Relaxed structures: Pm-3m YbPd(111) on P63mc CdS(0001)A

3 cells of YbPd(111) on 4 of CdS(0001)A, with [11-2] along [11-20]; the film is strained by −0.1% and −0.1% in the plane and +0.2% along its normal. The learned potential PET-MAD placed the film on the substrate, for up to three pairs of terminations. DFT then relaxed up to 6 Å on each side of the interface, with the rest of the substrate held and the rest of the film rigid, and the same atoms of each slab alone.

The strained slab of Pm-3m YbPd(111) alone (18 Pd and 18 Yb atoms), relaxed in r2SCAN+rVV10:
36
Lattice="8.2985 0 0 -4.1492 7.1867 0 0 0 25.6" pbc="T T F"
Yb 1.009 1.452 7.183
Yb 1.905 5.714 7.168
Pd -1.019 6.443 7.693
Yb 4.644 1.846 8.24
Pd 0.447 4.066 8.742
Pd 4.512 6.494 8.71
Pd -2.299 4.194 9.357
Pd 2.117 1.909 9.646
Pd 1.86 6.904 9.635
Yb -0.692 1.936 10.31
Yb 3.239 4.432 10.286
Yb -0.904 6.519 10.349
Pd 4.688 1.889 11.216
Pd -3.599 6.739 11.52
Pd 0.61 4.306 11.553
Yb -2.241 4.252 12.368
Yb 2.034 1.929 12.493
Yb 1.941 6.788 12.492
Pd -0.785 1.948 13.449
Pd 3.364 4.344 13.449
Pd -0.785 6.739 13.449
Yb 4.749 1.948 14.428
Yb 0.6 4.343 14.428
Yb -3.55 6.739 14.428
Pd 1.98 1.948 15.557
Pd -2.169 4.343 15.557
Pd 1.98 6.739 15.557
Yb -0.784 1.948 16.496
Yb 3.365 4.343 16.496
Yb -0.784 6.739 16.496
Pd 4.746 1.948 17.431
Pd 0.597 4.344 17.431
Pd -3.552 6.739 17.431
Yb 1.98 1.948 18.678
Yb -2.169 4.343 18.678
Yb 1.98 6.739 18.678

The interface (28 Cd, 18 Pd, 28 S and 18 Yb atoms), relaxed in r2SCAN+rVV10:
92
Lattice="8.2985 0 0 -4.1492 7.1867 0 0 0 48" pbc="T T F"
S 2.058 1.144 6.801
S -0.062 4.819 6.803
S 4.183 4.824 6.805
Cd 0.375 2.621 7.785
Cd 3.745 2.622 7.781
Cd 2.059 5.546 7.78
Cd -2.087 5.992 7.762
S -0.014 2.397 10.275
S 4.146 2.396 10.273
S -2.083 5.993 10.326
S 2.067 5.999 10.271
Cd 2.066 1.191 11.108
Cd 6.214 1.201 11.108
Cd -0.017 4.802 11.108
Cd 4.15 4.799 11.107
S 2.075 1.198 13.649
S 6.224 1.198 13.649
S 0 4.791 13.649
S 4.149 4.791 13.649
Cd 0 2.396 14.489
Cd 4.149 2.396 14.489
Cd -2.075 5.989 14.489
Cd 2.075 5.989 14.489
S 0 2.396 17.029
S 4.149 2.396 17.029
S -2.075 5.989 17.029
S 2.075 5.989 17.029
Cd 2.075 1.198 17.869
Cd 6.224 1.198 17.869
Cd 0 4.791 17.869
Cd 4.149 4.791 17.869
S 2.075 1.198 20.41
S 6.224 1.198 20.41
S 0 4.791 20.41
S 4.149 4.791 20.41
Cd 0 2.396 21.25
Cd 4.149 2.396 21.25
Cd -2.075 5.989 21.25
Cd 2.075 5.989 21.25
S 0 2.396 23.79
S 4.149 2.396 23.79
S -2.075 5.989 23.79
S 2.075 5.989 23.79
Cd 2.088 1.192 24.449
Cd 6.196 1.183 24.63
Cd 4.151 4.798 24.614
Cd -0.005 4.835 24.813
S 2.343 0.922 26.913
S 3.998 4.823 27.128
S 6.137 1.406 27.18
Cd 0.242 2.201 27.263
S -0.03 4.735 27.449
Cd 3.59 2.646 28.446
Cd 2.422 6.32 28.427
Yb -2.444 6.012 28.59
Cd 4.17 0.005 29.695
S 0.668 1.347 29.825
Yb 6.306 2.096 29.869
Yb 0.96 4.114 30.085
Pd 2.968 2.027 31.101
Pd 2.216 6.644 31.267
Pd -1.477 4.332 31.45
Yb 4.044 4.494 31.964
Yb 0.107 1.553 32.391
Yb -0.37 6.637 32.521
Pd 5.432 1.869 32.79
Pd 1.273 4.214 33.14
Pd -2.948 6.463 33.668
Yb 2.804 1.981 34.306
Yb -1.488 3.99 34.336
Yb 2.49 6.651 34.332
Pd 4.049 4.315 35.281
Pd -0.022 1.734 35.379
Pd -0.204 6.565 35.43
Yb 5.427 1.816 36.4
Yb 1.278 4.211 36.4
Yb -2.871 6.607 36.4
Pd 2.659 1.814 37.43
Pd -1.49 4.21 37.43
Pd 2.659 6.605 37.43
Yb -0.107 1.815 38.36
Yb 4.043 4.21 38.36
Yb -0.107 6.606 38.36
Pd 5.421 1.816 39.547
Pd 1.272 4.211 39.547
Pd -2.877 6.607 39.547
Yb 2.662 1.817 40.727
Yb -1.488 4.212 40.727
Yb 2.662 6.608 40.727
Pd -0.106 1.817 41.04
Pd 4.044 4.213 41.04
Pd -0.105 6.608 41.04

The strained slab of Pm-3m YbPd(111) alone (18 Pd and 18 Yb atoms), relaxed in r2SCAN+rVV10:
36
Lattice="8.2985 0 0 -4.1492 7.1867 0 0 0 24" pbc="T T F"
Yb 5.368 1.789 6.698
Yb 1.219 4.184 6.698
Yb -2.93 6.58 6.698
Pd 2.601 1.787 7.85
Pd -1.548 4.183 7.85
Pd 2.601 6.578 7.85
Yb -0.166 1.785 8.801
Yb 3.983 4.18 8.801
Yb -0.166 6.576 8.801
Pd 5.365 1.782 9.736
Pd 1.216 4.178 9.736
Pd -2.934 6.573 9.736
Yb 2.602 1.788 10.819
Yb -1.547 4.184 10.819
Yb 2.602 6.579 10.819
Pd -0.162 1.792 11.778
Pd 3.988 4.188 11.778
Pd -0.162 6.583 11.778
Yb 5.373 1.796 12.825
Yb 1.224 4.192 12.825
Yb -2.925 6.588 12.825
Pd 2.605 1.795 13.856
Pd -1.544 4.191 13.856
Pd 2.605 6.586 13.856
Yb -0.161 1.796 14.785
Yb 3.989 4.191 14.785
Yb -0.161 6.587 14.785
Pd 5.367 1.796 15.972
Pd 1.218 4.192 15.972
Pd -2.932 6.588 15.972
Yb 2.607 1.797 17.152
Yb -1.542 4.193 17.152
Yb 2.607 6.588 17.152
Pd -0.16 1.798 17.465
Pd 3.99 4.193 17.465
Pd -0.16 6.589 17.465

The interface (28 Cd, 18 Pd, 28 S and 18 Yb atoms), relaxed in r2SCAN+rVV10:
92
Lattice="8.2985 0 0 -4.1492 7.1867 0 0 0 48" pbc="T T F"
S 2.058 1.144 6.819
S -0.062 4.819 6.821
S 4.183 4.824 6.823
Cd 0.375 2.621 7.803
Cd 3.745 2.622 7.799
Cd 2.059 5.546 7.798
Cd -2.087 5.992 7.78
S -0.014 2.397 10.293
S 4.146 2.396 10.291
S -2.083 5.993 10.344
S 2.067 5.999 10.289
Cd 2.066 1.191 11.126
Cd 6.214 1.201 11.126
Cd -0.017 4.802 11.126
Cd 4.15 4.799 11.125
S 2.075 1.198 13.667
S 6.224 1.198 13.667
S 0 4.791 13.667
S 4.149 4.791 13.667
Cd 0 2.396 14.506
Cd 4.149 2.396 14.506
Cd -2.075 5.989 14.506
Cd 2.075 5.989 14.506
S 0 2.396 17.047
S 4.149 2.396 17.047
S -2.075 5.989 17.047
S 2.075 5.989 17.047
Cd 2.075 1.198 17.887
Cd 6.224 1.198 17.887
Cd 0 4.791 17.887
Cd 4.149 4.791 17.887
S 2.075 1.198 20.428
S 6.224 1.198 20.428
S 0 4.791 20.428
S 4.149 4.791 20.428
Cd 0 2.396 21.267
Cd 4.149 2.396 21.267
Cd -2.075 5.989 21.267
Cd 2.075 5.989 21.267
S 0 2.396 23.808
S 4.149 2.396 23.808
S -2.075 5.989 23.808
S 2.075 5.989 23.808
Cd 2.065 1.198 24.594
Cd 4.148 4.788 24.606
Cd 6.222 1.217 24.688
Cd -0.002 4.793 24.653
S 2.39 0.867 27.058
S 3.827 4.961 27.129
S 6.437 1.736 27.213
S 0.101 4.829 27.187
Cd 1.867 6.529 27.721
Cd 0.703 2.46 28.081
Cd 4.01 2.639 28.123
Cd -2.221 5.697 28.083
Pd 5.458 1.27 29.85
Pd 5.641 4.191 30.244
S 7.518 0.159 30.344
Pd 2.348 2.141 30.312
Yb 3.008 4.789 30.679
Yb -0.747 6.754 30.663
Yb -0.487 2.752 30.933
Pd 0.942 0.108 32.087
Pd 4.527 2.442 32.09
Pd 0.605 4.958 32.395
Yb 6.205 0.238 32.813
Yb -2.319 4.792 33.014
Yb 1.97 2.527 33.139
Pd 3.347 0.063 33.808
Pd 3.26 4.968 33.967
Pd -0.805 2.558 34.061
Yb 0.573 0.11 35.032
Yb 4.696 2.476 35.058
Yb 0.546 4.981 35.145
Pd 6.087 0.133 36.054
Pd 1.938 2.528 36.054
Pd -2.211 4.924 36.054
Yb 3.322 0.132 37.033
Yb -0.827 2.528 37.033
Yb 3.323 4.923 37.033
Pd 0.554 0.132 38.162
Pd 4.703 2.528 38.162
Pd 0.554 4.923 38.162
Yb 6.088 0.132 39.101
Yb 1.938 2.528 39.101
Yb -2.211 4.923 39.101
Pd 3.32 0.133 40.036
Pd -0.829 2.528 40.036
Pd 3.32 4.924 40.036
Yb 0.554 0.132 41.284
Yb 4.703 2.528 41.284
Yb 0.554 4.923 41.284
